Relaxed structures from a DFT study of these cases:
- tetrakis(ethylmethylamido)hafnium adsorbed on a full inhibitor layer of butylphosphonic acid (bound by BuPO3H2 → PC4H10O3* + ½ H2; 5.4 per nm²) on bare Cu(111)
- the reaction Hf(NEtMe)4 → Hf(NEtMe)3* + NEtMe* (Hf(NEtMe)4 = tetrakis(ethylmethylamido)hafnium) at a full inhibitor layer of butylphosphonic acid (bound by BuPO3H2 → PC4H10O3* + ½ H2; 5.4 per nm²) on bare Cu(111)
- the reaction Hf(NEtMe)4 → C12H31HfN4* + H* (by C-H scission; Hf(NEtMe)4 = tetrakis(ethylmethylamido)hafnium) at a full inhibitor layer of butylphosphonic acid (bound by BuPO3H2 → PC4H10O3* + ½ H2; 5.4 per nm²) on bare Cu(111)
- tetrakis(ethylmethylamido)hafnium adsorbed on a full inhibitor layer of butylphosphonic acid (bound by BuPO3H2 → PC4H10O3* + ½ H2; 5.4 per nm²), less one molecule per cell, on bare Cu(111)
- the reaction [C4H9O3P]H* + Hf(NEtMe)4 → [C4H9O3P]Hf(NEtMe)3* + HNEtMe (Hf(NEtMe)4 = tetrakis(ethylmethylamido)hafnium) at a full inhibitor layer of butylphosphonic acid (bound by BuPO3H2 → PC4H10O3* + ½ H2; 5.4 per nm²), less one molecule per cell, on bare Cu(111)
- the reaction Hf(NEtMe)4 → Hf(NEtMe)3* + NEtMe* (Hf(NEtMe)4 = tetrakis(ethylmethylamido)hafnium) at a full inhibitor layer of butylphosphonic acid (bound by BuPO3H2 → PC4H10O3* + ½ H2; 5.4 per nm²), less one molecule per cell, on bare Cu(111)

They can include metastable forms and reference structures, such as a clean host or a free molecule. Learned potentials proposed many of the starting structures, and made any amorphous part.

A slab (C44Cu108H112HfN4O24P8), relaxed in r2SCAN+rVV10 with the first 54 atoms held:
301
Lattice="13.0813 0 0 -6.5407 11.3288 0 0 0 35" pbc="T T F"
Cu 2.907 0 6
Cu 7.267 0 6
Cu 11.628 0 6
Cu 0.727 1.259 6
Cu 5.087 1.259 6
Cu 9.448 1.259 6
Cu -1.454 2.518 6
Cu 2.907 2.518 6
Cu 7.267 2.518 6
Cu 0.727 3.776 6
Cu 5.087 3.776 6
Cu 9.448 3.776 6
Cu -1.454 5.035 6
Cu 2.907 5.035 6
Cu 7.267 5.035 6
Cu -3.634 6.294 6
Cu 0.727 6.294 6
Cu 5.087 6.294 6
Cu -1.454 7.553 6
Cu 2.907 7.553 6
Cu 7.267 7.553 6
Cu -3.634 8.811 6
Cu 0.727 8.811 6
Cu 5.087 8.811 6
Cu -5.814 10.07 6
Cu -1.453 10.07 6
Cu 2.907 10.07 6
Cu 1.454 0 8.056
Cu 5.814 0 8.056
Cu 10.174 0 8.056
Cu -0.727 1.259 8.056
Cu 3.634 1.259 8.056
Cu 7.994 1.259 8.056
Cu 1.454 2.518 8.056
Cu 5.814 2.518 8.056
Cu 10.174 2.518 8.056
Cu -0.727 3.776 8.056
Cu 3.634 3.776 8.056
Cu 7.994 3.776 8.056
Cu -2.907 5.035 8.056
Cu 1.454 5.035 8.056
Cu 5.814 5.035 8.056
Cu -0.727 6.294 8.056
Cu 3.634 6.294 8.056
Cu 7.994 6.294 8.056
Cu -2.907 7.553 8.056
Cu 1.454 7.553 8.056
Cu 5.814 7.553 8.056
Cu -5.087 8.811 8.056
Cu -0.727 8.811 8.056
Cu 3.634 8.811 8.056
Cu -2.907 10.07 8.056
Cu 1.454 10.07 8.056
Cu 5.814 10.07 8.056
Cu 4.349 0.01 10.136
Cu 2.19 1.239 10.093
Cu 10.877 1.24 10.088
Cu 6.533 1.263 10.146
Cu -0.018 2.499 10.077
Cu 4.363 2.496 10.085
Cu 8.728 2.508 10.14
Cu 2.166 3.759 10.092
Cu 6.55 3.769 10.123
Cu -0.007 5 10.125
Cu 4.351 5.034 10.09
Cu 8.716 5.005 10.087
Cu -2.182 6.254 10.087
Cu 6.524 6.285 10.113
Cu -0.003 7.521 10.075
Cu 8.712 7.564 10.088
Cu -2.209 8.812 10.084
Cu 2.165 8.764 10.084
Cu 4.361 10.035 10.081
Cu -0.01 10.067 10.066
Cu 2.164 11.317 10.07
Cu 6.53 11.287 10.074
Cu 10.902 3.758 10.161
Cu 2.162 6.275 10.161
Cu 4.331 7.522 10.162
Cu 6.516 8.802 10.156
Cu -4.385 10.058 10.173
Cu 0.734 1.198 12.013
Cu -3.606 6.313 12.026
Cu -1.471 7.54 12.03
Cu 0.684 8.794 12.041
Cu 2.885 10.009 12.014
Cu 9.426 1.175 12.134
Cu 11.624 2.448 12.137
Cu 2.9 2.466 12.081
Cu 0.727 3.665 12.131
Cu 5.11 3.771 12.053
Cu 2.887 5.023 12.118
Cu 7.287 5.028 12.13
Cu 7.271 7.576 12.111
Cu -1.452 10.067 12.075
Cu 0.731 11.298 12.114
Cu 5.041 11.26 12.054
Cu 2.908 0.007 12.182
Cu 5.134 1.239 12.233
Cu 7.286 2.538 12.176
Cu 9.504 3.743 12.207
Cu -1.458 5.013 12.216
Cu 0.692 6.239 12.167
Cu 5.092 6.251 12.185
Cu -3.606 8.812 12.21
Cu 5.036 8.77 12.183
Cu 2.824 7.515 12.282
Cu 7.234 10.05 12.259
O 3.657 3.55 13.663
O 8.29 6.119 13.704
O 11.84 0.94 13.774
O -0.318 5.658 13.933
O 0.241 9.268 13.896
O 2.787 0.087 14.137
O 8.786 0.464 14.083
O 7.745 2.761 14.077
O 4.54 8.613 14.098
O 0.685 3.352 14.164
O 5.261 6.182 14.222
O -3.166 8.952 14.225
O 5.166 1.643 14.305
O 10.07 4.431 14.258
O 1.99 7.488 14.326
O 6.828 10.327 14.302
P 4.446 2.886 14.814
P 9.238 5.597 14.804
P 12.62 0.201 14.873
P 8.429 1.706 14.924
P 0.365 4.666 14.883
H 5.404 4.855 14.91
P 5.181 7.532 14.946
H -2.999 7.651 14.864
P 1.152 8.622 14.932
H 6.785 8.927 14.942
H 2.233 10.499 14.943
H 5.036 0.265 14.985
H 0.641 2.062 14.976
H 9.973 3.166 15.032
H 1.874 6.208 14.96
P -3.184 10.295 14.977
O -2.886 6.726 15.296
O 6.633 8.01 15.347
O 5.447 3.948 15.376
O 1.684 5.305 15.433
O -1.726 10.705 15.417
O 0.506 1.235 15.548
O 9.734 2.32 15.551
O 2.1 9.707 15.557
H 4.287 10.328 15.824
H 2.646 1.793 15.884
H 6.775 0.441 16.042
H -1.367 3.562 16.024
H 7.596 4.357 15.958
H -0.51 7.3 15.965
C 3.382 2.531 16.203
C 8.266 5.17 16.241
H 3.394 6.742 16.228
C 4.996 11.061 16.212
C -0.637 4.312 16.331
C 0.151 8.097 16.319
H -4.955 9.516 16.33
H 10.978 0.646 16.434
C 7.447 1.24 16.354
H 2.855 3.473 16.387
H 7.644 6.058 16.396
C 4.301 7.286 16.49
H -0.49 8.967 16.5
C -4.04 10.067 16.537
H 6.826 2.114 16.571
H -1.197 5.223 16.566
H 3.982 8.27 16.843
H -4.341 11.063 16.875
H 5.449 5.587 17.192
H 4.58 1.1 17.301
H 0.714 2.925 17.289
H -2.872 8.387 17.254
H 6.139 9.569 17.287
H 9.67 3.965 17.356
H 1.478 6.804 17.431
H 2.314 11.288 17.374
C 4.11 2.074 17.47
C 9.04 4.843 17.516
C 5.688 10.548 17.474
C 8.208 0.806 17.607
C 0.125 3.805 17.557
C 5.044 6.524 17.587
C 0.89 7.71 17.597
C -3.25 9.345 17.629
H 4.916 2.777 17.711
H 9.708 5.675 17.772
H 6.506 11.221 17.756
H 0.83 4.568 17.904
H 5.898 7.113 17.94
H 1.599 8.502 17.868
H -2.375 9.94 17.911
H 8.856 1.618 17.955
H 11.506 2.722 18.291
H 3.833 9.871 18.338
H 0.012 10.97 18.318
H 2.301 1.355 18.384
H 7.371 3.802 18.373
H 3.263 5.621 18.361
H -0.818 6.732 18.463
H 8.082 8.503 18.544
C 4.72 10.439 18.645
C 7.234 0.407 18.711
C 3.158 1.982 18.658
C -0.836 3.433 18.682
C 8.087 4.577 18.675
C 4.108 6.203 18.75
C -0.074 7.484 18.755
H 10.897 0.112 18.904
H 2.745 2.977 18.862
H 7.493 5.478 18.861
H -0.636 8.406 18.935
C -4.128 9.095 18.851
H 6.606 1.268 18.963
H -1.402 4.322 18.982
H 3.679 7.134 19.14
H -4.528 10.055 19.205
H 5.176 4.478 19.512
H 0.346 1.884 19.64
H 4.201 0.419 19.745
H -3.006 7.425 19.66
H 5.599 8.737 19.66
H 9.371 3.237 19.8
H 1.965 10.318 19.752
C 3.814 1.428 19.914
C -0.146 2.827 19.896
C 4.779 5.429 19.875
H 1.154 6.102 19.892
C 5.358 9.785 19.858
C 8.793 4.153 19.953
C 0.625 7.048 20.035
C -3.404 8.39 19.988
C 1.375 11.213 19.968
H 6.293 10.287 20.116
H 4.653 2.054 20.231
H 0.619 3.499 20.296
H 9.488 4.925 20.296
H 5.614 5.993 20.3
H 8.595 0.63 20.392
H 1.363 7.791 20.351
H -2.561 8.985 20.351
H 3.104 1.381 20.742
H -0.861 2.624 20.696
H 4.077 5.215 20.685
H 4.712 9.824 20.738
H 0.646 10.953 20.739
H 8.082 3.965 20.761
H -4.071 8.206 20.833
H -0.085 6.915 20.854
H -5.21 11.026 21.528
H 4.577 7.735 21.713
H -0.216 0.424 21.979
H 10.17 1.988 22.048
H 2.781 9.237 21.959
H 6.912 8.474 22.185
C 0.817 0.267 22.321
H 1.282 1.262 22.368
H 10.518 3.674 22.467
H 6.727 6.731 22.453
C 6.426 7.719 22.807
C 4.916 7.868 22.753
C 10.228 2.702 22.874
C 3.025 9.289 23.033
H 3.396 0.712 23.231
H -4.018 9.705 23.213
H 9.227 2.808 23.297
H 4.443 7.046 23.32
N 4.451 9.144 23.261
H 2.662 10.251 23.401
H -0.847 2.217 23.471
H 2.449 8.493 23.53
N -5.706 10.892 23.587
H 6.806 7.832 23.828
C 11.235 2.226 23.917
C -4.393 10.415 23.972
C 3.189 0.186 24.166
Hf 5.519 10.525 24.339
N 10.953 0.906 24.449
H -2.409 11.091 24.518
H 8.836 1.023 24.73
H 11.274 2.96 24.74
H 2.847 0.921 24.898
H -4.501 9.847 24.902
C 9.769 0.866 25.288
H 4.917 7.798 25.61
H 3.144 11.218 25.779
H 9.813 1.626 26.083
N 5.73 9.652 26.178
H 0.889 0.475 26.308
C 5.335 8.291 26.489
H 12.367 1.036 26.798
H 6.189 7.693 26.842
C 0.136 0.421 27.1
H 4.574 8.262 27.283
C 6.256 10.312 27.359
H 7.121 9.745 27.742
H 0.568 0.86 28
H 5.506 10.293 28.168

A slab (C44Cu108H112HfN4O24P8), relaxed in r2SCAN+rVV10 with the first 54 atoms held:
301
Lattice="13.0813 0 0 -6.5407 11.3288 0 0 0 35" pbc="T T F"
Cu 2.907 0 6
Cu 7.267 0 6
Cu 11.628 0 6
Cu 0.727 1.259 6
Cu 5.087 1.259 6
Cu 9.448 1.259 6
Cu -1.454 2.518 6
Cu 2.907 2.518 6
Cu 7.267 2.518 6
Cu 0.727 3.776 6
Cu 5.087 3.776 6
Cu 9.448 3.776 6
Cu -1.454 5.035 6
Cu 2.907 5.035 6
Cu 7.267 5.035 6
Cu -3.634 6.294 6
Cu 0.727 6.294 6
Cu 5.087 6.294 6
Cu -1.454 7.553 6
Cu 2.907 7.553 6
Cu 7.267 7.553 6
Cu -3.634 8.811 6
Cu 0.727 8.811 6
Cu 5.087 8.811 6
Cu -5.814 10.07 6
Cu -1.453 10.07 6
Cu 2.907 10.07 6
Cu 1.454 0 8.055
Cu 5.814 0 8.055
Cu 10.174 0 8.055
Cu -0.727 1.259 8.055
Cu 3.634 1.259 8.055
Cu 7.994 1.259 8.055
Cu 1.454 2.518 8.055
Cu 5.814 2.518 8.055
Cu 10.174 2.518 8.055
Cu -0.727 3.776 8.055
Cu 3.634 3.776 8.055
Cu 7.994 3.776 8.055
Cu -2.907 5.035 8.055
Cu 1.454 5.035 8.055
Cu 5.814 5.035 8.055
Cu -0.727 6.294 8.055
Cu 3.634 6.294 8.055
Cu 7.994 6.294 8.055
Cu -2.907 7.553 8.055
Cu 1.454 7.553 8.055
Cu 5.814 7.553 8.055
Cu -5.087 8.811 8.055
Cu -0.727 8.811 8.055
Cu 3.634 8.811 8.055
Cu -2.907 10.07 8.055
Cu 1.454 10.07 8.055
Cu 5.814 10.07 8.055
Cu 4.368 0.008 10.138
Cu 2.197 1.239 10.091
Cu 10.892 1.235 10.082
Cu 6.556 1.267 10.145
Cu -0.016 2.499 10.072
Cu 4.38 2.489 10.074
Cu 8.703 2.529 10.148
Cu 10.879 3.749 10.135
Cu 2.177 3.756 10.085
Cu 6.56 3.761 10.119
Cu -0.004 4.999 10.097
Cu 4.357 5.043 10.08
Cu 8.714 4.994 10.109
Cu -2.204 6.26 10.091
Cu 2.162 6.281 10.129
Cu 6.527 6.268 10.123
Cu -0.01 7.533 10.081
Cu 8.712 7.546 10.097
Cu -2.205 8.809 10.065
Cu 2.174 8.779 10.079
Cu 4.368 10.045 10.113
Cu -0.025 10.068 10.08
Cu 2.155 11.323 10.066
Cu 6.521 11.283 10.101
Cu 4.343 7.536 10.174
Cu 6.516 8.804 10.157
Cu -4.385 10.065 10.158
Cu 0.737 1.212 12.014
Cu 5.124 3.789 12.002
Cu -1.489 7.508 12.041
Cu 0.675 8.765 12.048
Cu 2.89 10.064 12.033
Cu 9.405 1.217 12.06
Cu 2.922 2.472 12.081
Cu 11.635 2.459 12.108
Cu 0.74 3.688 12.111
Cu -1.458 4.999 12.124
Cu 2.882 5.045 12.086
Cu 7.286 4.966 12.142
Cu 0.678 6.246 12.133
Cu 9.437 6.276 12.093
Cu 7.256 7.567 12.101
Cu -1.458 10.031 12.089
Cu 0.755 11.276 12.116
Cu 5.042 11.317 12.145
Cu 2.894 0.015 12.165
Cu 5.198 1.237 12.176
Cu 9.504 3.678 12.247
Cu 5.095 6.279 12.2
Cu 2.834 7.526 12.219
Cu -3.649 8.768 12.153
Cu 5.03 8.806 12.231
Cu 7.246 10.05 12.285
O 3.863 3.5 13.618
O 8.22 5.812 13.785
O -2.283 9.096 13.804
O 0.711 9.64 13.859
O 11.807 0.766 13.983
O 3.114 0.003 14.103
O 0.675 3.432 14.127
O -0.403 5.723 14.055
O 5.545 1.677 14.167
O 5.258 6.26 14.25
O 2.121 7.568 14.239
O 9.782 3.887 14.274
O 4.684 8.731 14.27
O 7.013 10.273 14.379
P 4.781 2.885 14.7
H -1.889 6.113 14.659
H 0.767 2.105 14.847
H 5.606 4.914 14.812
P 9.201 5.186 14.802
P -2.665 10.218 14.794
P 12.824 0.161 14.946
P 0.406 4.722 14.898
H 1.948 6.27 14.874
P 1.505 8.828 14.875
H 5.454 0.323 14.983
P 5.303 7.566 15.041
H 6.952 8.906 15.018
H 3.519 9.448 14.987
O 5.818 3.97 15.139
O -2.757 6.259 15.119
O 1.765 5.362 15.329
O 0.797 1.242 15.373
O 6.78 7.969 15.394
O 2.665 9.712 15.464
O -1.381 10.826 15.475
H 3.011 1.788 15.756
H -0.334 7.756 15.829
H -4.172 8.7 15.794
C 3.735 2.535 16.098
H -1.325 3.699 16.097
C -3.593 9.544 16.17
H 3.182 3.47 16.25
H 7.668 4.229 16.325
H 3.489 6.872 16.327
C 0.451 8.393 16.254
C -0.49 4.342 16.4
C 8.382 5.05 16.394
H -4.301 10.336 16.429
H 4.628 10.464 16.353
H 7.801 5.974 16.479
H -0.042 9.325 16.533
C 5.46 11.148 16.511
C 4.456 7.3 16.598
H -0.929 5.282 16.748
H 11.551 0.785 16.775
H 5.594 5.518 17.111
H 4.253 8.276 17.051
H 4.921 1.142 17.233
H 0.771 2.764 17.173
H 1.53 6.77 17.205
H -2.198 8.251 17.182
C 4.401 2.087 17.395
C -2.803 9.131 17.408
H 6.693 9.64 17.44
C 0.334 3.705 17.516
C 1.105 7.739 17.473
H 9.854 3.963 17.555
C 9.294 4.902 17.612
H -3.046 5.709 17.611
C 5.154 6.387 17.609
C 6.364 10.664 17.642
H 7.816 0.91 17.653
H 5.153 2.819 17.714
H -2.11 9.93 17.693
H -0.104 11.158 17.738
H -5.815 11.286 17.68
H 1.17 4.366 17.771
H 1.94 8.358 17.825
H 1.526 10.526 17.996
H 2.553 1.262 18.079
H 5.979 6.931 18.081
C 7.406 0.049 18.185
H 3.413 5.28 18.173
H -0.752 6.981 18.246
H -4.371 7.981 18.332
C 3.342 1.913 18.477
H -1.354 2.802 18.491
C 0.112 7.548 18.613
C -3.739 8.845 18.575
H 2.866 2.88 18.663
C 4.167 5.905 18.669
H -4.416 9.694 18.678
H 9.799 1.029 18.837
C -0.511 3.452 18.759
C 8.513 4.956 18.922
H 7.88 5.851 18.92
H -0.279 8.527 18.915
H 7.819 4.107 18.974
H 4.728 10.166 18.955
C 5.668 10.74 18.993
H -0.956 4.397 19.09
H 3.636 6.763 19.09
H 11.923 0.449 19.174
H 5.411 4.287 19.416
H 1.101 5.854 19.542
H 4.321 0.36 19.626
H 0.708 1.866 19.595
C 7.265 0.292 19.682
C 3.866 1.342 19.781
C 9.444 1.289 19.839
H 8.909 2.241 19.759
C 4.825 5.128 19.798
C 0.713 6.839 19.817
H 6.783 1.262 19.858
C 0.278 2.824 19.897
H -2.328 7.792 19.859
C -3.026 8.63 19.901
H -2.955 5.805 20.084
H 6.745 9.185 20.052
H 0.074 10.858 20.118
H 4.625 1.99 20.225
H 1.105 3.469 20.207
C 9.413 4.982 20.15
H 1.546 7.41 20.234
H -2.45 9.517 20.178
C 6.513 10.25 20.16
H -5.619 10.79 20.218
H 9.992 4.06 20.251
N 8.55 0.264 20.409
H 5.499 5.768 20.375
Cu 2.793 9.902 20.395
H 3.066 1.228 20.516
H 10.317 1.441 20.478
H 4.081 4.727 20.491
H -0.029 6.696 20.609
H -3.734 8.431 20.71
H -0.35 2.65 20.773
O 3.679 8.354 20.94
H 8.837 5.113 21.069
H 5.987 10.414 21.104
H 6.322 3.016 21.427
H 8.08 2.883 21.538
H 0.234 9.004 21.829
H 2.368 6.217 22.024
H 6.143 8.521 22.03
C 7.157 2.844 22.121
H -0.801 10.424 22.098
H 11.564 0.878 22.216
P 4.026 8.634 22.409
H -1.422 8.799 22.411
H 0.768 4.32 22.48
C -0.537 9.434 22.481
Hf 8.619 0.243 22.669
H 4.365 0.862 22.687
H 4.453 2.625 22.686
O 5.527 8.155 22.676
N 7.062 1.593 22.848
H -1.313 2.512 22.837
H 7.18 3.707 22.808
O 3.851 10.099 22.77
H 3.775 5.622 22.882
H 2.207 3.457 23.021
C 2.832 6.164 23.013
C 11.411 1.503 23.103
C 4.595 1.734 23.302
N 9.989 1.578 23.404
C 1.391 4.104 23.351
C 3.097 7.581 23.514
H 2.154 8.115 23.665
H 0.251 0.929 23.928
C 6.017 1.652 23.854
H 10.03 3.638 23.89
C -0.041 9.531 23.912
C 1.916 5.395 23.962
N 1.167 10.312 24.015
H 3.871 1.778 24.12
H 0.785 3.54 24.061
C 12.28 0.943 24.227
H 1.069 6.036 24.233
C 9.697 2.675 24.308
H 0.131 8.515 24.312
H 6.103 0.775 24.495
H 6.183 2.533 24.501
H 8.625 2.739 24.493
H 3.615 7.58 24.478
H -0.841 9.955 24.546
H 5.431 11.252 24.458
H 2.451 5.186 24.895
H -0.88 1.546 25.133
H 10.19 2.56 25.283
C 1.679 10.324 25.372
H 2.606 10.901 25.434
H 1.9 9.306 25.733
H 0.96 10.766 26.079

A slab (C40Cu108H102HfN4O21P7), relaxed in r2SCAN+rVV10 with the first 54 atoms held:
283
Lattice="13.0813 0 0 -6.5407 11.3288 0 0 0 35" pbc="T T F"
Cu 2.907 0 6
Cu 7.267 0 6
Cu 11.628 0 6
Cu 0.727 1.259 6
Cu 5.087 1.259 6
Cu 9.448 1.259 6
Cu -1.454 2.518 6
Cu 2.907 2.518 6
Cu 7.267 2.518 6
Cu 0.727 3.776 6
Cu 5.087 3.776 6
Cu 9.448 3.776 6
Cu -1.454 5.035 6
Cu 2.907 5.035 6
Cu 7.267 5.035 6
Cu -3.634 6.294 6
Cu 0.727 6.294 6
Cu 5.087 6.294 6
Cu -1.454 7.553 6
Cu 2.907 7.553 6
Cu 7.267 7.553 6
Cu -3.634 8.811 6
Cu 0.727 8.811 6
Cu 5.087 8.811 6
Cu -5.814 10.07 6
Cu -1.453 10.07 6
Cu 2.907 10.07 6
Cu 1.454 0 8.056
Cu 5.814 0 8.056
Cu 10.174 0 8.056
Cu -0.727 1.259 8.056
Cu 3.634 1.259 8.056
Cu 7.994 1.259 8.056
Cu 1.454 2.518 8.056
Cu 5.814 2.518 8.056
Cu 10.174 2.518 8.056
Cu -0.727 3.776 8.056
Cu 3.634 3.776 8.056
Cu 7.994 3.776 8.056
Cu -2.907 5.035 8.056
Cu 1.454 5.035 8.056
Cu 5.814 5.035 8.056
Cu -0.727 6.294 8.056
Cu 3.634 6.294 8.056
Cu 7.994 6.294 8.056
Cu -2.907 7.553 8.056
Cu 1.454 7.553 8.056
Cu 5.814 7.553 8.056
Cu -5.087 8.811 8.056
Cu -0.727 8.811 8.056
Cu 3.634 8.811 8.056
Cu -2.907 10.07 8.056
Cu 1.454 10.07 8.056
Cu 5.814 10.07 8.056
Cu 4.347 0.004 10.086
Cu 2.183 1.247 10.139
Cu 6.538 1.236 10.096
Cu 10.904 1.23 10.093
Cu 0.004 2.517 10.093
Cu 4.34 2.513 10.081
Cu 8.727 2.484 10.12
Cu 2.162 3.757 10.142
Cu 6.546 3.765 10.095
Cu 10.892 3.758 10.1
Cu 0.009 5.03 10.114
Cu 4.347 5.029 10.115
Cu 8.72 4.991 10.098
Cu -2.193 6.287 10.118
Cu 2.156 6.29 10.107
Cu 6.523 6.261 10.102
Cu -0.031 7.533 10.107
Cu 4.372 7.528 10.126
Cu 8.707 7.519 10.068
Cu -2.186 8.798 10.077
Cu 2.19 8.81 10.098
Cu 6.512 8.815 10.132
Cu -4.379 10.057 10.107
Cu -0.018 10.068 10.094
Cu 4.361 10.058 10.142
Cu 2.16 11.305 10.103
Cu 6.544 11.307 10.102
Cu -3.674 8.745 12.049
Cu 5.064 1.245 12.076
Cu 9.455 1.202 12.117
Cu 0.769 1.26 12.095
Cu 7.295 2.492 12.099
Cu 11.627 2.505 12.081
Cu 5.08 3.777 12.071
Cu -1.475 5.018 12.091
Cu 2.891 5.046 12.12
Cu 7.275 4.997 12.135
Cu 9.429 6.248 12.096
Cu 2.888 7.548 12.104
Cu 7.242 7.536 12.056
Cu 0.719 8.817 12.066
Cu -1.466 10.068 12.071
Cu -3.639 11.298 12.149
Cu 5.126 11.302 12.129
Cu 2.901 2.519 12.207
Cu 9.482 3.671 12.18
Cu 0.698 3.776 12.183
Cu 5.088 6.24 12.201
Cu 0.711 6.352 12.165
Cu -1.482 7.555 12.176
Cu 5.067 8.78 12.214
Cu 2.889 10.03 12.155
Cu 7.292 10.007 12.209
Cu 0.679 11.3 12.165
O 5.66 2.437 13.707
O -0.417 0.999 13.765
O 8.343 5.801 13.838
O -2.501 10.447 13.883
O 3.135 11.315 13.853
O 0.183 3.972 14.114
O 0.503 6.538 14.14
O -2.335 7.921 14.068
O 5.28 6.147 14.244
O 4.469 8.562 14.159
O 0.637 11.204 14.236
O 9.376 3.515 14.266
O -5.744 10.18 14.29
O 3.252 2.557 14.451
H 2.644 4.065 14.739
H -2.435 6.533 14.72
P 9.148 4.927 14.806
O 2.376 5.021 14.788
P 0.786 5.197 14.787
P -2.208 9.261 14.805
P 8.548 0.082 14.887
P 0.295 0.184 14.853
P 4.72 2.649 14.904
H 6.875 8.832 14.945
H -0.211 10.113 14.907
H 2.099 1.535 14.994
H 5.093 4.867 14.983
P 5.158 7.487 14.982
H 8.922 2.248 15.057
O -2.538 5.594 15.083
O 6.593 7.985 15.415
O -0.771 9.425 15.405
O 1.452 0.995 15.529
O 8.631 1.462 15.628
O 5.013 4.028 15.572
H 1.917 9.225 15.719
H 4.931 0.494 15.796
H -4.275 8.891 15.839
H 5.002 10.482 15.8
C 5.076 1.493 16.211
H 7.39 4.264 16.216
C -3.308 9.23 16.214
C 2.19 10.183 16.179
C 5.707 11.214 16.205
H 3.437 6.54 16.263
H 11.689 0.813 16.375
H 6.146 1.598 16.42
C 8.328 4.804 16.389
H 3.249 10.124 16.427
C 0.312 5.27 16.517
C 4.285 7.182 16.523
H -0.703 5.671 16.556
H -3.447 10.264 16.55
H 8.058 5.817 16.706
H -0.313 3.23 16.753
H 3.877 8.135 16.865
H 9.624 3.184 17.008
H 0.977 6.004 16.989
H -2.681 7.313 17
H 1.385 3.48 17.094
C 0.39 3.923 17.227
H 5.615 5.638 17.246
H 0.337 10.674 17.194
H 3.181 1.534 17.251
H 6.936 9.806 17.283
C 9.184 4.088 17.437
C -2.842 8.335 17.362
C 1.372 10.436 17.448
C 4.241 1.692 17.478
C 6.361 10.713 17.492
C 5.134 6.544 17.622
H 10.024 4.731 17.724
H -1.874 8.683 17.741
H 4.338 2.726 17.831
H 0.95 8.37 17.826
H 0.532 0.134 17.852
H 5.938 7.232 17.906
H 1.779 11.308 17.972
H 8.258 7.953 18.085
H 4.659 9.628 18.234
H -1.89 11.037 18.19
H 7.49 3.142 18.348
C 1.387 9.218 18.367
C -3.869 8.314 18.488
C 4.675 0.733 18.581
H 3.484 5.531 18.56
H 2.425 8.942 18.586
C 5.34 10.412 18.584
C 8.379 3.7 18.67
C 0.088 4.04 18.716
H 5.721 0.93 18.84
H -0.888 4.521 18.85
H -4.053 9.341 18.827
H 4.716 11.299 18.759
C 4.315 6.184 18.857
H -0.697 2.045 19.034
H 9.49 1.912 19.178
H 1.052 2.176 19.236
H 8.01 4.604 19.167
H 0.822 4.71 19.181
H -3.244 6.423 19.343
H 3.859 7.092 19.271
C 0.102 2.689 19.414
H 5.568 4.554 19.53
H -0.415 9.67 19.492
H 2.765 0.576 19.59
C 9.187 2.856 19.643
C -3.441 7.451 19.662
H 6.589 9.068 19.738
C 0.638 9.442 19.674
C 3.803 0.829 19.823
H 10.1 3.374 19.949
C 5.164 5.493 19.915
C 5.99 9.971 19.888
H -2.524 7.834 20.119
H 3.81 1.844 20.231
H 6.011 6.122 20.206
H 1.064 10.28 20.233
H 0.682 8.557 20.314
H 6.653 10.749 20.278
H -4.21 7.416 20.437
H 8.62 2.619 20.545
H -0.02 2.787 20.496
H 4.142 0.151 20.609
H 5.243 9.756 20.655
H 4.593 5.266 20.816
H 2.278 3.856 20.924
H -1.375 5.791 21.012
H 2.587 6.276 21.387
H 11.36 1.171 21.55
H 0.875 5.852 21.486
H -1.575 4.127 21.559
H 1.707 1.595 21.706
H 9.696 0.61 21.782
C -1.805 5.173 21.816
H -2.898 5.272 21.765
C 1.851 5.699 21.949
C 2.228 4.228 21.962
C 10.632 0.844 22.296
H 3.253 4.119 22.36
H -0.808 7.498 22.636
C 1.751 2.017 22.72
N 1.328 3.407 22.746
H -3.312 7.363 22.718
H 4.462 11.249 22.745
H 10.046 2.834 22.86
H 1.808 6.106 22.965
H 2.788 1.908 23.072
N -1.247 5.505 23.11
H 1.114 1.4 23.358
C 10.422 1.93 23.351
C -1.305 6.915 23.432
C -2.719 7.457 23.628
Hf -0.268 3.923 23.917
H -2.689 8.516 23.894
H 9.631 1.611 24.05
N 11.626 2.264 24.093
H -0.723 7.079 24.345
H -3.233 6.915 24.425
H 12.265 0.286 24.595
H 2.579 4.307 25.022
C 11.992 1.245 25.059
H -0.227 1.57 25.65
N 0.595 4.455 25.694
H 11.17 1.044 25.764
C 2.023 4.543 25.931
H -1.971 5.399 25.915
H 2.317 5.552 26.259
H -1.977 3.697 26.398
H 2.348 3.844 26.717
C -1.654 4.698 26.693
C -0.15 4.757 26.903
H 0.128 5.76 27.267
H -2.182 4.963 27.61
H 0.134 4.058 27.708
